Relaxed crystal structures

ZnMn4S5 (I-4m2), relaxed in r2SCAN:
{"group": "I-4m2", "cell": {"a": 3.876, "c": 27.859}, "sites": [["Zn", "2a", 0, 0, 0], ["Mn", "4e", 0, 0, 0.4016], ["Mn", "4e", 0, 0, 0.1994], ["S", "4f", 0, 0.5, 0.0476], ["S", "4f", 0, 0.5, 0.6488], ["S", "2c", 0, 0.5, 0.25]]}

ZnCo4S5 (I-4m2), relaxed in r2SCAN:
{"group": "I-4m2", "cell": {"a": 3.713, "c": 26.389}, "sites": [["Zn", "2a", 0, 0, 0], ["Co", "4e", 0, 0, 0.3975], ["Co", "4e", 0, 0, 0.2008], ["S", "4f", 0, 0.5, 0.0527], ["S", "4f", 0, 0.5, 0.6516], ["S", "2c", 0, 0.5, 0.25]]}

ZnFe2S4 (Ama2), relaxed in r2SCAN:
{"group": "Ama2", "cell": {"a": 7.533, "b": 7.457, "c": 10.379}, "sites": [["Fe", "4a", 0, 0, 0], ["Zn", "4a", 0, 0, 0.511], ["Fe", "4b", 0.25, 0.2549, 0.2531], ["S", "4b", 0.25, 1.0083, 0.129], ["S", "4b", 0.25, 0.5058, 0.1362], ["S", "8c", 0.0061, 0.2557, 0.3772]]}

ZnFe2S4 (Ama2), relaxed in HSE06:
{"group": "Ama2", "cell": {"a": 7.62, "b": 7.541, "c": 10.494}, "sites": [["Fe", "4a", 0, 0, 0], ["Zn", "4a", 0, 0, 0.5139], ["Fe", "4b", 0.25, 0.2567, 0.2548], ["S", "4b", 0.25, 0.0097, 0.1283], ["S", "4b", 0.25, 0.5041, 0.1377], ["S", "8c", 0.0063, 0.2545, 0.3793]]}

Zn3MnFe8S16 (P-421c), relaxed in r2SCAN:
{"group": "P-42_1c", "cell": {"a": 10.607, "c": 10.365}, "sites": [["Mn", "2a", 0, 0, 0], ["Zn", "2b", 0, 0, 0.5], ["Zn", "4d", 0, 0.5, -0.0003], ["Fe", "8e", 0.2513, 0.2511, -0.0008], ["Fe", "8e", 0.0004, 0.2498, 0.25], ["S", "8e", 0.1279, 0.1324, 0.1301], ["S", "8e", 0.6265, 0.13, 0.127], ["S", "8e", 0.1259, 0.6302, 0.1269], ["S", "8e", 0.6259, 0.6296, 0.1273]]}

Zn3Fe2GeS8 (Aem2), relaxed in r2SCAN:
{"group": "Aem2", "cell": {"a": 15.156, "b": 7.613, "c": 10.172}, "sites": [["Fe", "4a", 0, 0, 0], ["Fe", "4c", 0.1225, 0.25, 0.2537], ["Zn", "8d", 0.2507, 0.0061, 0.0071], ["Zn", "4b", 0.5, 0, 0.0019], ["Ge", "4c", 0.6262, 0.25, 0.2525], ["S", "4c", 0.0018, 0.25, 0.1272], ["S", "4c", 0.2477, 0.25, 0.139], ["S", "4c", 0.5023, 0.25, 0.1347], ["S", "4c", 0.7504, 0.25, 0.1355], ["S", "8d", 0.1209, 0.0068, 0.3773], ["S", "8d", 0.6261, 0.0026, 0.3694]]}

Zn3Fe2SiS8 (Aem2), relaxed in r2SCAN:
{"group": "Aem2", "cell": {"a": 15.172, "b": 7.622, "c": 10.004}, "sites": [["Fe", "4a", 0, 0, 0], ["Fe", "4c", 0.1229, 0.25, 0.2534], ["Zn", "8d", 0.2523, 0.0074, 0.0053], ["Zn", "4b", 0.5, 0, -0.0013], ["Si", "4c", 0.6257, 0.25, 0.2493], ["S", "4c", 0.0011, 0.25, 0.1282], ["S", "4c", 0.2489, 0.25, 0.1398], ["S", "4c", 0.5071, 0.25, 0.1341], ["S", "4c", 0.7447, 0.25, 0.135], ["S", "8d", 0.1215, 0.0059, 0.377], ["S", "8d", 0.6255, 0.0124, 0.3628]]}

ZnFe2S4 (I-42m), relaxed in r2SCAN:
{"group": "I-42m", "cell": {"a": 5.216, "c": 10.504}, "sites": [["Zn", "2a", 0, 0, 0], ["Fe", "4d", 0, 0.5, 0.25], ["S", "8i", 0.2573, 0.2573, 0.1275]]}

Zn3Fe2SiS8 (Pc), relaxed in r2SCAN:
{"group": "Pn", "cell": {"a": 7.303, "b": 12.929, "c": 6.087, "beta": 89.72}, "sites": [["Si", "2a", 0, 0.0832, 0.5], ["Zn", "2a", 0.4996, 0.0759, 0.5005], ["Zn", "2a", 0.2471, 0.1635, 0.0014], ["Zn", "2a", 0.773, 0.3326, 0.5011], ["Fe", "2a", 0.0205, 0.4195, 0.0002], ["Fe", "2a", 0.5188, 0.4164, 0.0024], ["S", "2a", -0.013, 0.0891, 0.851], ["S", "2a", 0.5082, 0.0729, 0.8866], ["S", "2a", 0.2359, 0.1665, 0.3872], ["S", "2a", 0.7655, 0.1625, 0.3714], ["S", "2a", 0.771, 0.3347, 0.8843], ["S", "2a", 0.2694, 0.3336, 0.8769], ["S", "2a", 0.0256, 0.4224, 0.3667], ["S", "2a", 0.5142, 0.418, 0.3693]]}

Zn3Fe2SiS8 (P21), relaxed in r2SCAN:
{"group": "P2_1", "cell": {"a": 6.323, "b": 6.09, "c": 15.092, "beta": 89.96}, "sites": [["Fe", "2a", 0.33, 0, 0.0015], ["Fe", "2a", 0.832, 0.0046, 0.1251], ["Zn", "2a", 0.3389, 0.0024, 0.2515], ["Zn", "2a", 0.3188, -0.0003, 0.5022], ["Zn", "2a", 0.3202, 0.0139, 0.7466], ["Si", "2a", 0.8184, -0.0016, 0.6256], ["S", "2a", 0.3265, 0.3885, 0.2546], ["S", "2a", 0.3256, 0.3858, 0.4936], ["S", "2a", 0.8665, 0.3688, 0.374], ["S", "2a", 0.8288, 0.3497, 0.6255], ["S", "2a", 0.8219, 0.3699, 0.1209], ["S", "2a", 0.3324, 0.3639, 0.9986], ["S", "2a", 0.3142, 0.3909, 0.7494], ["S", "2a", 0.836, 0.3797, 0.8777]]}

Zn3Fe2GeS8 (Pc), relaxed in r2SCAN:
{"group": "Pn", "cell": {"a": 7.364, "b": 12.956, "c": 6.12, "beta": 89.76}, "sites": [["Ge", "2a", 0, 0.0829, 0.5], ["Zn", "2a", 0.4994, 0.078, 0.4986], ["Zn", "2a", 0.247, 0.1648, -0.0005], ["Zn", "2a", 0.7668, 0.3344, 0.4952], ["Fe", "2a", 0.0148, 0.4194, -0.0059], ["Fe", "2a", 0.5138, 0.4168, -0.0044], ["S", "2a", -0.0148, 0.0892, 0.8638], ["S", "2a", 0.509, 0.0793, 0.8817], ["S", "2a", 0.2424, 0.1704, 0.3829], ["S", "2a", 0.7584, 0.1652, 0.3643], ["S", "2a", 0.7654, 0.3365, 0.8766], ["S", "2a", 0.264, 0.3349, 0.8738], ["S", "2a", 0.0187, 0.4225, 0.3593], ["S", "2a", 0.51, 0.4188, 0.3613]]}

Zn3Fe2GeS8 (P-421c), relaxed in r2SCAN:
{"group": "P-42_1c", "cell": {"a": 5.209, "c": 21.236}, "sites": [["Zn", "2a", 0, 0, 0], ["Zn", "4d", 0, 0.5, 0.1245], ["Fe", "4c", 0, 0, 0.2509], ["Ge", "2b", 0, 0, 0.5], ["S", "8e", 0.2281, 0.2543, 0.4362], ["S", "8e", 0.2425, 0.7471, 0.8108]]}
